Relaxed structures from a DFT study of these cases:
- the reaction O-H* + hexyne → O-(hexyne·H)* (hexyne = 3-hexyne) on amorphous Al2O3 with 7.2 OH per nm²
- 3-hexyne adsorbed on amorphous Al2O3 with 7.2 OH per nm²

They can include metastable forms and reference structures, such as a clean host or a free molecule. Learned potentials proposed many of the starting structures, and made any amorphous part.

A slab (Al36C6H24O61), relaxed in r2SCAN+rVV10 with the first 52 atoms held:
127
Lattice="10.3634 0 0 -0.0736 10.699 0 0 0 35" pbc="T T F"
H 0.559 4.656 6
H 9.607 0.713 6.198
H 5.632 10.403 6.731
O 0.467 5.129 6.828
O 9.748 10.666 6.761
H 9.216 6.821 7.071
O 5.081 10.394 7.52
H 5.85 3.325 7.611
H 1.074 0.032 7.696
O 8.667 6.339 7.703
O 9.895 2.857 7.856
O 7.309 9.059 7.923
O 7.394 1.112 8.008
O 5.21 2.731 8.013
O 2.407 3.369 8.13
Al 9.449 4.684 8.081
Al 1.776 5.05 8.104
O 2.843 6.349 8.106
Al 8.641 10.293 8.097
O 1.708 0.529 8.281
Al 1.059 2.227 8.485
Al 5.694 1.061 8.626
O 7.882 4.029 8.639
O 9.609 8.793 8.656
Al 8.473 2.212 8.85
Al 5.698 9.097 8.78
Al 8.071 7.672 8.858
O 3.776 9.044 9.201
Al 3.864 3.176 9.336
O 0.419 4.942 9.326
O 9.387 0.712 9.424
Al 3.141 7.388 9.432
O 4.031 1.361 9.509
O 6.329 7.542 9.528
Al 2.936 10.63 9.5
O 5.972 10.427 9.972
Al 6.879 4.149 10.114
O 0.801 2.328 10.245
O 5.134 4.168 10.174
Al 10.305 8.272 10.16
O 1.593 7.613 10.329
O 9.011 7.104 10.36
O 7.605 2.534 10.503
O 2.728 4.054 10.619
Al 0.226 0.58 10.739
O 4.096 6.629 10.674
Al 0.954 4.024 10.782
O 1.936 10.629 10.955
O 7.274 5.504 11.122
Al 5.875 6.843 11.183
O 9.971 9.604 11.252
Al 4.009 4.947 11.604
Al 5.884 10.121 11.64
Al 8.888 5.932 11.698
O 10.054 4.547 11.952
Al 8.011 1.817 12.088
Al 1.995 7.269 12.085
O 9.739 1.32 12.219
O 6.372 8.451 12.192
O 4.384 10.542 12.489
O 6.884 0.556 12.572
O 2.465 5.642 12.558
O 5.237 5.967 12.616
O 0.284 7.434 12.683
Al 2.553 10.394 12.699
O 4.503 3.573 12.775
Al 10.092 9.129 12.895
O 2.744 8.53 13.069
O 7.626 3.12 13.181
O 2.297 1.427 13.324
O 8.619 5.937 13.504
O 0.877 10.22 13.546
Al 0.391 1.201 13.721
Al 3.485 2.585 13.832
Al 6.007 3.34 13.783
Al 9.671 4.37 13.806
Al 7.066 8.518 13.874
Al 5.339 0.244 14.034
O 8.819 8.621 13.96
O 0.286 2.914 14.343
Al 2.265 5.344 14.301
Al 5.131 6.141 14.321
O 5.067 1.919 14.498
O 0.547 5.512 14.542
Al 9.977 7.053 14.47
H 1.241 3.248 14.658
O 2.598 3.723 14.799
O 6.492 7.149 14.793
O 6.61 10.005 14.779
O 6.048 4.72 14.916
O 3.49 6.541 14.852
Al 2.874 8.318 14.938
O 3.858 10.027 14.883
O 9.411 0.911 14.968
Al 7.642 5.644 15.082
O 1.019 8.028 15.236
O 8.647 4.153 15.331
Al 8.024 10.652 15.68
Al 9.153 2.53 15.854
O 8.852 6.758 15.94
H 3.872 10.095 15.855
H 0.852 8.254 16.169
H 8.534 7.618 16.303
O 7.607 1.575 16.371
O 3.253 8.553 16.653
H 1.421 10.631 16.676
O 8.36 9.375 16.792
H 6.98 1.8 17.058
O 10.099 2.621 17.292
H 0.767 5.73 17.322
H 2.903 7.975 17.33
H 0.237 3.424 17.43
H 9.083 9.414 17.429
C 1.217 10.659 17.753
H 0.474 0.677 17.88
H 2.781 1.469 18.122
C 0.791 9.336 18.178
H 3.296 10.503 18.349
C 0.891 5.799 18.405
C 2.524 0.477 18.496
C 0.415 8.241 18.533
H 1.944 5.978 18.63
H 9.332 6.738 18.679
H 0.609 4.845 18.856
C 0.008 6.915 18.973
H 2.325 0.557 19.565
H 0.032 6.89 20.067

A slab (Al36C6H24O61), relaxed in r2SCAN+rVV10 with the first 52 atoms held:
127
Lattice="10.3634 0 0 -0.0736 10.699 0 0 0 35" pbc="T T F"
H 0.559 4.656 6
H 9.607 0.713 6.198
H 5.632 10.403 6.731
O 0.467 5.129 6.828
O 9.748 10.666 6.761
H 9.216 6.821 7.071
O 5.081 10.394 7.52
H 5.85 3.325 7.611
H 1.074 0.032 7.696
O 8.667 6.339 7.703
O 9.895 2.857 7.856
O 7.309 9.059 7.923
O 7.394 1.112 8.008
O 5.21 2.731 8.013
O 2.407 3.369 8.13
Al 9.449 4.684 8.081
Al 1.776 5.05 8.104
O 2.843 6.349 8.106
Al 8.641 10.293 8.097
O 1.708 0.529 8.281
Al 1.059 2.227 8.485
Al 5.694 1.061 8.626
O 7.882 4.029 8.639
O 9.609 8.793 8.656
Al 8.473 2.212 8.85
Al 5.698 9.097 8.78
Al 8.071 7.672 8.858
O 3.776 9.044 9.201
Al 3.864 3.176 9.336
O 0.419 4.942 9.326
O 9.387 0.712 9.424
Al 3.141 7.388 9.432
O 4.031 1.361 9.509
O 6.329 7.542 9.528
Al 2.936 10.63 9.5
O 5.972 10.427 9.972
Al 6.879 4.149 10.114
O 0.801 2.328 10.245
O 5.134 4.168 10.174
Al 10.305 8.272 10.16
O 1.593 7.613 10.329
O 9.011 7.104 10.36
O 7.605 2.534 10.503
O 2.728 4.054 10.619
Al 0.226 0.58 10.739
O 4.096 6.629 10.674
Al 0.954 4.024 10.782
O 1.936 10.629 10.955
O 7.274 5.504 11.122
Al 5.875 6.843 11.183
O 9.971 9.604 11.252
Al 4.009 4.947 11.604
Al 5.891 10.131 11.646
Al 8.89 5.933 11.694
O 10.041 4.543 11.937
Al 8.026 1.822 12.088
Al 1.991 7.264 12.084
O 9.747 1.318 12.218
O 6.375 8.455 12.195
O 4.392 10.53 12.515
O 6.892 0.569 12.572
O 2.472 5.644 12.567
O 5.236 5.967 12.617
O 0.267 7.425 12.662
Al 2.553 10.39 12.689
O 4.529 3.558 12.767
Al 10.091 9.126 12.895
O 2.737 8.529 13.068
O 7.67 3.135 13.195
O 2.32 1.415 13.329
O 8.599 5.921 13.503
O 0.879 10.218 13.535
Al 0.407 1.2 13.719
Al 3.501 2.584 13.834
Al 6.028 3.326 13.779
Al 9.641 4.338 13.785
Al 7.061 8.509 13.876
O 8.814 8.617 13.96
Al 5.336 0.225 14.062
O 0.302 2.918 14.297
Al 2.252 5.343 14.314
Al 5.125 6.13 14.321
Al 9.963 7.032 14.443
O 5.084 1.91 14.507
O 0.526 5.495 14.506
H 1.236 3.251 14.638
O 2.624 3.731 14.789
O 6.481 7.145 14.803
O 6.632 10.004 14.786
O 6.055 4.709 14.911
O 3.49 6.546 14.867
Al 2.855 8.312 14.939
O 3.892 9.966 14.932
O 9.436 0.921 14.974
Al 7.635 5.636 15.084
O 0.993 8.021 15.183
O 8.67 4.151 15.377
Al 8.058 10.649 15.669
Al 9.224 2.526 15.921
O 8.854 6.739 15.926
H 3.912 10.03 15.903
H 1.625 0.663 16.15
H 0.88 8.213 16.123
H 8.579 7.587 16.338
O 7.658 1.55 16.422
O 3.053 8.514 16.703
H 9.98 4.994 16.82
O 8.451 9.367 16.776
H 6.986 1.783 17.061
C 1.862 0.838 17.206
H 2.641 1.604 17.236
H 3.114 7.725 17.241
C 0.086 2.633 17.431
O 0.264 5.032 17.542
H 8.884 9.553 17.609
H 2.186 10.599 17.601
H 10.214 0.536 17.878
C 0.601 3.769 17.946
C 0.621 1.314 17.963
H 2.291 4.689 18.815
H 0.848 1.366 19.033
C 1.593 3.885 19.069
H 2.176 2.971 19.164
H 0.311 5.121 20.306
C 0.904 4.21 20.397
H 0.232 3.4 20.687
H 1.633 4.352 21.196

A slab (Al36C6H24O61), relaxed in r2SCAN+rVV10 with the first 52 atoms held:
127
Lattice="10.3634 0 0 -0.0736 10.699 0 0 0 35" pbc="T T F"
H 0.559 4.656 6
H 9.607 0.713 6.198
H 5.632 10.403 6.731
O 0.467 5.129 6.828
O 9.748 10.666 6.761
H 9.216 6.821 7.071
O 5.081 10.394 7.52
H 5.85 3.325 7.611
H 1.074 0.032 7.696
O 8.667 6.339 7.703
O 9.895 2.857 7.856
O 7.309 9.059 7.923
O 7.394 1.112 8.008
O 5.21 2.731 8.013
O 2.407 3.369 8.13
Al 9.449 4.684 8.081
Al 1.776 5.05 8.104
O 2.843 6.349 8.106
Al 8.641 10.293 8.097
O 1.708 0.529 8.281
Al 1.059 2.227 8.485
Al 5.694 1.061 8.626
O 7.882 4.029 8.639
O 9.609 8.793 8.656
Al 8.473 2.212 8.85
Al 5.698 9.097 8.78
Al 8.071 7.672 8.858
O 3.776 9.044 9.201
Al 3.864 3.176 9.336
O 0.419 4.942 9.326
O 9.387 0.712 9.424
Al 3.141 7.388 9.432
O 4.031 1.361 9.509
O 6.329 7.542 9.528
Al 2.936 10.63 9.5
O 5.972 10.427 9.972
Al 6.879 4.149 10.114
O 0.801 2.328 10.245
O 5.134 4.168 10.174
Al 10.305 8.272 10.16
O 1.593 7.613 10.329
O 9.011 7.104 10.36
O 7.605 2.534 10.503
O 2.728 4.054 10.619
Al 0.226 0.58 10.739
O 4.096 6.629 10.674
Al 0.954 4.024 10.782
O 1.936 10.629 10.955
O 7.274 5.504 11.122
Al 5.875 6.843 11.183
O 9.971 9.604 11.252
Al 4.009 4.947 11.604
Al 5.892 10.125 11.646
Al 8.893 5.933 11.7
O 10.053 4.548 11.951
Al 8.021 1.816 12.085
Al 1.987 7.269 12.086
O 9.748 1.329 12.209
O 6.372 8.445 12.188
O 4.393 10.524 12.513
O 6.904 0.549 12.574
O 2.475 5.65 12.568
O 5.232 5.973 12.622
O 0.261 7.418 12.661
Al 2.552 10.394 12.693
O 4.518 3.563 12.753
Al 10.093 9.121 12.898
O 2.73 8.532 13.075
O 7.641 3.128 13.174
O 2.311 1.426 13.32
O 8.607 5.922 13.513
O 0.875 10.226 13.535
Al 0.4 1.209 13.71
Al 3.496 2.589 13.818
Al 6.015 3.331 13.765
Al 9.664 4.35 13.808
Al 7.056 8.495 13.866
O 8.807 8.62 13.961
Al 5.328 0.227 14.064
O 0.314 2.921 14.311
Al 2.264 5.352 14.31
Al 5.118 6.14 14.325
O 5.074 1.914 14.484
O 0.544 5.507 14.536
Al 9.95 7.029 14.459
H 1.235 3.248 14.647
O 2.654 3.746 14.799
O 6.482 7.14 14.81
O 6.606 9.975 14.783
O 9.406 0.93 14.924
O 6.037 4.709 14.906
O 3.482 6.57 14.884
O 3.849 10.008 14.927
Al 2.832 8.34 14.952
Al 7.633 5.619 15.094
O 0.959 8.049 15.174
O 8.643 4.123 15.345
Al 8.052 10.637 15.626
Al 9.114 2.494 15.893
O 8.847 6.726 15.942
H 3.815 10.175 15.884
H 0.748 8.479 16.011
H 8.572 7.576 16.345
O 7.596 1.511 16.366
H 4.325 3.497 16.662
O 2.993 8.598 16.708
O 8.537 9.389 16.743
H 6.845 1.652 16.966
O 10.113 2.483 17.287
H 2.806 7.862 17.289
H 0.247 3.262 17.531
H 5.904 9.611 17.456
H 6.591 4.062 17.649
H 8.945 9.654 17.569
C 4.55 3.316 17.716
C 4.893 1.915 17.903
H 5.374 5.301 17.992
C 5.19 0.755 18.082
C 5.66 4.264 18.183
H 3.625 3.527 18.263
C 5.509 10.081 18.364
H 4.614 9.507 18.618
H 5.855 4.148 19.25
H 7.428 10.595 19.243
C 6.549 9.995 19.484
H 6.863 8.96 19.628
H 6.139 10.369 20.423

A slab (Al36C6H24O61), relaxed in r2SCAN+rVV10 with the first 52 atoms held:
127
Lattice="10.3634 0 0 -0.0736 10.699 0 0 0 35" pbc="T T F"
H 0.559 4.656 6
H 9.607 0.713 6.198
H 5.632 10.403 6.731
O 0.467 5.129 6.828
O 9.748 10.666 6.761
H 9.216 6.821 7.071
O 5.081 10.394 7.52
H 5.85 3.325 7.611
H 1.074 0.032 7.696
O 8.667 6.339 7.703
O 9.895 2.857 7.856
O 7.309 9.059 7.923
O 7.394 1.112 8.008
O 5.21 2.731 8.013
O 2.407 3.369 8.13
Al 9.449 4.684 8.081
Al 1.776 5.05 8.104
O 2.843 6.349 8.106
Al 8.641 10.293 8.097
O 1.708 0.529 8.281
Al 1.059 2.227 8.485
Al 5.694 1.061 8.626
O 7.882 4.029 8.639
O 9.609 8.793 8.656
Al 8.473 2.212 8.85
Al 5.698 9.097 8.78
Al 8.071 7.672 8.858
O 3.776 9.044 9.201
Al 3.864 3.176 9.336
O 0.419 4.942 9.326
O 9.387 0.712 9.424
Al 3.141 7.388 9.432
O 4.031 1.361 9.509
O 6.329 7.542 9.528
Al 2.936 10.63 9.5
O 5.972 10.427 9.972
Al 6.879 4.149 10.114
O 0.801 2.328 10.245
O 5.134 4.168 10.174
Al 10.305 8.272 10.16
O 1.593 7.613 10.329
O 9.011 7.104 10.36
O 7.605 2.534 10.503
O 2.728 4.054 10.619
Al 0.226 0.58 10.739
O 4.096 6.629 10.674
Al 0.954 4.024 10.782
O 1.936 10.629 10.955
O 7.274 5.504 11.122
Al 5.875 6.843 11.183
O 9.971 9.604 11.252
Al 4.009 4.947 11.604
Al 5.883 10.117 11.638
Al 8.897 5.938 11.703
O 10.054 4.547 11.95
Al 8.014 1.82 12.094
Al 1.981 7.262 12.081
O 9.743 1.33 12.198
O 6.37 8.452 12.199
O 4.386 10.532 12.492
O 6.871 0.558 12.585
O 2.489 5.656 12.584
O 5.228 5.981 12.632
O 0.248 7.394 12.632
Al 2.552 10.402 12.678
O 4.518 3.563 12.762
Al 10.1 9.104 12.892
O 2.71 8.542 13.061
O 7.629 3.137 13.174
O 2.32 1.416 13.335
O 8.603 5.904 13.52
O 0.87 10.222 13.533
Al 0.392 1.201 13.705
Al 3.499 2.589 13.836
Al 6.01 3.342 13.78
Al 9.669 4.346 13.806
Al 7.061 8.505 13.882
O 8.812 8.588 13.941
Al 5.383 0.244 14.017
O 0.329 2.919 14.29
Al 2.269 5.365 14.328
Al 5.115 6.161 14.339
Al 9.929 7.018 14.449
O 5.081 1.91 14.496
O 0.546 5.513 14.532
H 1.251 3.247 14.64
O 9.332 0.959 14.846
O 2.656 3.756 14.803
O 6.486 7.148 14.82
O 6.642 9.998 14.803
O 6.034 4.72 14.923
O 3.471 6.619 14.913
Al 2.801 8.374 14.931
O 3.957 9.937 14.895
Al 7.636 5.604 15.104
O 0.927 8.051 15.146
O 8.668 4.105 15.361
Al 8.064 10.66 15.661
H 0.638 8.66 15.837
Al 9.228 2.483 15.886
O 8.845 6.713 15.948
H 3.986 10.04 15.861
H 8.58 7.559 16.363
O 7.675 1.54 16.466
O 2.817 8.83 16.692
O 0.966 0.296 16.825
O 8.604 9.431 16.763
H 1.673 10.421 16.958
H 0.519 4.643 17.229
H 7.161 1.699 17.258
C 0.257 2.517 17.275
H 2.61 8.145 17.33
H 9.346 9.721 17.305
C 1.141 1.524 17.476
H 3.215 1.179 17.722
C 0.398 3.849 17.98
H 8.629 4.217 18.192
C 2.368 1.514 18.339
H 1.281 3.897 18.624
H 2.612 2.524 18.664
C 9.527 4.189 18.818
H 9.621 5.168 19.291
H 1.95 10.262 19.252
C 2.234 0.591 19.554
H 9.367 3.44 19.598
H 3.153 0.581 20.143
H 1.419 0.926 20.197

A slab (Al36C6H24O61), relaxed in r2SCAN+rVV10 with the first 52 atoms held:
127
Lattice="10.3634 0 0 -0.0736 10.699 0 0 0 35" pbc="T T F"
H 0.559 4.656 6
H 9.607 0.713 6.198
H 5.632 10.403 6.731
O 0.467 5.129 6.828
O 9.748 10.666 6.761
H 9.216 6.821 7.071
O 5.081 10.394 7.52
H 5.85 3.325 7.611
H 1.074 0.032 7.696
O 8.667 6.339 7.703
O 9.895 2.857 7.856
O 7.309 9.059 7.923
O 7.394 1.112 8.008
O 5.21 2.731 8.013
O 2.407 3.369 8.13
Al 9.449 4.684 8.081
Al 1.776 5.05 8.104
O 2.843 6.349 8.106
Al 8.641 10.293 8.097
O 1.708 0.529 8.281
Al 1.059 2.227 8.485
Al 5.694 1.061 8.626
O 7.882 4.029 8.639
O 9.609 8.793 8.656
Al 8.473 2.212 8.85
Al 5.698 9.097 8.78
Al 8.071 7.672 8.858
O 3.776 9.044 9.201
Al 3.864 3.176 9.336
O 0.419 4.942 9.326
O 9.387 0.712 9.424
Al 3.141 7.388 9.432
O 4.031 1.361 9.509
O 6.329 7.542 9.528
Al 2.936 10.63 9.5
O 5.972 10.427 9.972
Al 6.879 4.149 10.114
O 0.801 2.328 10.245
O 5.134 4.168 10.174
Al 10.305 8.272 10.16
O 1.593 7.613 10.329
O 9.011 7.104 10.36
O 7.605 2.534 10.503
O 2.728 4.054 10.619
Al 0.226 0.58 10.739
O 4.096 6.629 10.674
Al 0.954 4.024 10.782
O 1.936 10.629 10.955
O 7.274 5.504 11.122
Al 5.875 6.843 11.183
O 9.971 9.604 11.252
Al 4.009 4.947 11.604
Al 5.893 10.126 11.646
Al 8.893 5.933 11.698
O 10.053 4.548 11.951
Al 8.021 1.816 12.085
Al 1.987 7.269 12.085
O 9.748 1.329 12.209
O 6.369 8.443 12.185
O 4.393 10.523 12.515
O 6.909 0.546 12.575
O 2.475 5.65 12.568
O 5.232 5.971 12.622
O 0.262 7.42 12.662
Al 2.551 10.395 12.692
O 4.521 3.564 12.753
Al 10.092 9.123 12.898
O 2.731 8.533 13.074
O 7.641 3.126 13.177
O 2.31 1.426 13.319
O 8.608 5.924 13.511
O 0.874 10.227 13.535
Al 0.399 1.21 13.71
Al 3.495 2.59 13.815
Al 6.015 3.328 13.769
Al 9.667 4.351 13.808
Al 7.054 8.492 13.862
O 8.804 8.62 13.957
Al 5.321 0.222 14.071
O 0.313 2.921 14.312
Al 2.264 5.352 14.31
Al 5.117 6.136 14.326
O 5.069 1.912 14.484
O 0.544 5.508 14.536
Al 9.95 7.031 14.455
H 1.234 3.249 14.649
O 2.653 3.746 14.797
O 6.481 7.137 14.808
O 6.6 9.966 14.783
O 9.404 0.93 14.926
O 6.037 4.707 14.913
O 3.483 6.57 14.883
Al 2.831 8.338 14.949
O 3.838 10.01 14.932
Al 7.634 5.621 15.09
O 0.959 8.048 15.171
O 8.645 4.129 15.344
Al 8.043 10.637 15.62
Al 9.097 2.494 15.885
O 8.847 6.731 15.94
H 3.806 10.19 15.888
H 0.769 8.439 16.032
O 7.567 1.519 16.329
H 8.573 7.58 16.344
H 4.588 3.327 16.698
O 2.982 8.585 16.708
O 8.54 9.41 16.754
H 6.836 1.626 16.957
O 10.087 2.468 17.286
H 2.853 7.83 17.282
H 2.309 2.538 17.432
H 5.389 9.184 17.44
H 9.058 9.693 17.51
H 0.107 3.279 17.619
C 4.412 2.998 17.726
C 4.863 1.623 17.882
H 2.63 4.206 17.915
C 5.205 0.474 18.05
C 2.93 3.166 18.07
C 5.52 9.799 18.335
H 5.021 3.646 18.367
H 6.588 9.771 18.574
H 2.737 2.894 19.108
H 3.642 9.228 19.237
C 4.702 9.203 19.484
H 4.998 8.166 19.656
H 4.858 9.765 20.405

A slab (Al36C6H24O61), relaxed in r2SCAN+rVV10 with the first 52 atoms held:
127
Lattice="10.3634 0 0 -0.0736 10.699 0 0 0 35" pbc="T T F"
H 0.559 4.656 6
H 9.607 0.713 6.198
H 5.632 10.403 6.731
O 0.467 5.129 6.828
O 9.748 10.666 6.761
H 9.216 6.821 7.071
O 5.081 10.394 7.52
H 5.85 3.325 7.611
H 1.074 0.032 7.696
O 8.667 6.339 7.703
O 9.895 2.857 7.856
O 7.309 9.059 7.923
O 7.394 1.112 8.008
O 5.21 2.731 8.013
O 2.407 3.369 8.13
Al 9.449 4.684 8.081
Al 1.776 5.05 8.104
O 2.843 6.349 8.106
Al 8.641 10.293 8.097
O 1.708 0.529 8.281
Al 1.059 2.227 8.485
Al 5.694 1.061 8.626
O 7.882 4.029 8.639
O 9.609 8.793 8.656
Al 8.473 2.212 8.85
Al 5.698 9.097 8.78
Al 8.071 7.672 8.858
O 3.776 9.044 9.201
Al 3.864 3.176 9.336
O 0.419 4.942 9.326
O 9.387 0.712 9.424
Al 3.141 7.388 9.432
O 4.031 1.361 9.509
O 6.329 7.542 9.528
Al 2.936 10.63 9.5
O 5.972 10.427 9.972
Al 6.879 4.149 10.114
O 0.801 2.328 10.245
O 5.134 4.168 10.174
Al 10.305 8.272 10.16
O 1.593 7.613 10.329
O 9.011 7.104 10.36
O 7.605 2.534 10.503
O 2.728 4.054 10.619
Al 0.226 0.58 10.739
O 4.096 6.629 10.674
Al 0.954 4.024 10.781
O 1.936 10.629 10.955
O 7.274 5.504 11.122
Al 5.875 6.843 11.183
O 9.971 9.604 11.252
Al 4.009 4.947 11.604
Al 5.879 10.115 11.644
Al 8.893 5.939 11.697
O 10.052 4.556 11.942
Al 8.006 1.805 12.087
Al 1.992 7.265 12.083
O 9.73 1.316 12.199
O 6.373 8.447 12.196
O 4.385 10.523 12.513
O 6.881 0.547 12.571
O 2.478 5.644 12.572
O 5.23 5.975 12.621
O 0.269 7.408 12.651
Al 2.551 10.391 12.69
O 4.511 3.574 12.773
Al 10.096 9.114 12.894
O 2.727 8.529 13.075
O 7.632 3.087 13.218
O 2.313 1.415 13.331
O 8.616 5.914 13.51
O 0.872 10.224 13.532
Al 0.38 1.203 13.698
Al 3.497 2.578 13.825
Al 6.002 3.323 13.799
Al 9.684 4.364 13.797
Al 7.071 8.524 13.882
O 8.822 8.58 13.945
Al 5.352 0.227 14.059
O 0.338 2.935 14.219
Al 2.277 5.353 14.311
Al 5.127 6.151 14.324
Al 9.951 7.04 14.448
O 5.057 1.906 14.489
H 1.271 3.26 14.523
O 0.556 5.515 14.548
O 2.635 3.733 14.815
O 6.491 7.15 14.804
O 6.63 9.997 14.793
O 9.413 0.94 14.933
O 6.044 4.722 14.913
O 3.487 6.568 14.89
O 3.896 9.969 14.927
Al 2.836 8.339 14.953
Al 7.632 5.64 15.085
O 0.962 8.05 15.178
O 8.657 4.144 15.337
Al 8.062 0.02 15.759
Al 8.84 2.455 15.795
O 8.854 6.732 15.942
H 3.927 10.052 15.896
H 0.716 8.538 15.975
H 8.584 7.602 16.318
O 7.581 1.522 16.513
H 0.758 2.916 16.692
O 3 8.617 16.71
O 8.575 9.371 16.731
O 10.256 2.733 17.09
H 0.446 5.385 17.055
H 2.855 7.889 17.312
H 2.397 3.828 17.427
H 8.617 9.534 17.675
C 0.56 4.882 18.023
C 9.959 3.753 18.057
C 2.019 4.463 18.233
H 2.663 5.345 18.241
H 7.548 5.97 18.198
H 8.263 2.678 18.543
H 6.389 4.684 18.56
C 8.846 3.571 18.757
H 0.264 5.604 18.785
C 7.128 5.358 19
H 2.151 3.936 19.179
C 8.242 4.567 19.694
H 6.614 6.021 19.699
H 8.996 5.254 20.082
H 7.827 4.038 20.556

A slab (Al36C6H24O61), relaxed in r2SCAN+rVV10 with the first 52 atoms held:
127
Lattice="10.3634 0 0 -0.0736 10.699 0 0 0 35" pbc="T T F"
H 0.559 4.656 6
H 9.607 0.713 6.199
H 5.632 10.403 6.731
O 0.467 5.129 6.829
O 9.748 10.666 6.761
H 9.216 6.821 7.071
O 5.081 10.394 7.52
H 5.85 3.325 7.611
H 1.074 0.032 7.696
O 8.667 6.339 7.703
O 9.895 2.857 7.856
O 7.309 9.059 7.923
O 7.394 1.112 8.008
O 5.21 2.731 8.013
O 2.407 3.369 8.13
Al 9.449 4.684 8.081
Al 1.776 5.05 8.104
O 2.843 6.349 8.106
Al 8.641 10.293 8.097
O 1.708 0.529 8.281
Al 1.059 2.227 8.485
Al 5.694 1.061 8.626
O 7.882 4.029 8.639
O 9.609 8.793 8.656
Al 8.473 2.212 8.85
Al 5.698 9.097 8.78
Al 8.071 7.672 8.858
O 3.776 9.044 9.201
Al 3.864 3.176 9.336
O 0.419 4.942 9.326
O 9.387 0.712 9.424
Al 3.141 7.388 9.432
O 4.031 1.361 9.509
O 6.329 7.542 9.528
Al 2.936 10.63 9.5
O 5.972 10.427 9.972
Al 6.879 4.149 10.114
O 0.801 2.328 10.245
O 5.134 4.168 10.174
Al 10.305 8.272 10.16
O 1.593 7.613 10.329
O 9.011 7.104 10.36
O 7.605 2.534 10.503
O 2.728 4.054 10.619
Al 0.226 0.58 10.739
O 4.096 6.629 10.674
Al 0.954 4.024 10.781
O 1.936 10.629 10.955
O 7.274 5.504 11.122
Al 5.875 6.843 11.183
O 9.971 9.604 11.252
Al 4.009 4.947 11.604
Al 5.879 10.12 11.637
Al 8.892 5.924 11.703
O 10.068 4.552 11.957
Al 8.005 1.82 12.092
Al 1.999 7.28 12.08
O 9.722 1.303 12.213
O 6.369 8.455 12.193
O 4.379 10.558 12.476
O 6.862 0.564 12.579
O 2.47 5.648 12.56
O 5.236 5.972 12.618
O 0.296 7.442 12.687
Al 2.552 10.401 12.695
O 4.486 3.604 12.808
Al 10.1 9.141 12.9
O 2.757 8.531 13.067
O 7.607 3.122 13.18
O 2.29 1.447 13.301
O 8.631 5.93 13.509
O 0.893 10.233 13.536
Al 0.371 1.218 13.729
Al 3.502 2.55 13.797
Al 6.01 3.351 13.805
Al 9.695 4.348 13.834
Al 7.074 8.522 13.874
Al 5.364 0.25 14.015
O 8.825 8.614 13.953
Al 2.255 5.395 14.291
Al 5.142 6.156 14.322
O 0.2 2.883 14.364
O 5.06 1.923 14.496
Al 9.971 7.057 14.463
O 0.556 5.518 14.563
H 1.619 3.338 14.847
O 2.575 3.713 14.808
O 6.5 7.153 14.793
O 6.613 10.002 14.776
O 6.037 4.729 14.931
O 3.496 6.543 14.868
Al 2.868 8.35 14.937
O 3.864 10.051 14.858
O 9.444 0.822 14.994
Al 7.652 5.641 15.092
O 1.024 8.029 15.228
O 8.645 4.166 15.364
Al 8.015 10.652 15.702
Al 9.243 2.517 15.784
H 3.866 10.127 15.83
O 8.851 6.773 15.937
H 0.865 8.204 16.174
O 7.617 1.604 16.304
H 8.525 7.628 16.304
O 3.235 8.619 16.647
O 8.281 9.356 16.816
H 6.991 1.88 16.973
H 0.898 10.625 17.018
O 10.166 2.539 17.257
H 2.191 5.842 17.318
H 2.86 8.09 17.35
H 8.959 9.369 17.496
H 0.041 3.405 17.588
H 10.098 5.955 17.833
C 0.845 10.413 18.092
C 1.822 5.651 18.328
C 0.68 8.977 18.283
H 0.03 0.25 18.441
C 0.548 7.78 18.416
H 2.983 10.505 18.412
H 1.74 4.57 18.456
H 2.202 1.359 18.591
C 0.467 6.332 18.555
C 2.154 0.287 18.788
H 2.569 6.019 19.033
H 0.09 6.087 19.552
H 2.101 0.131 19.866
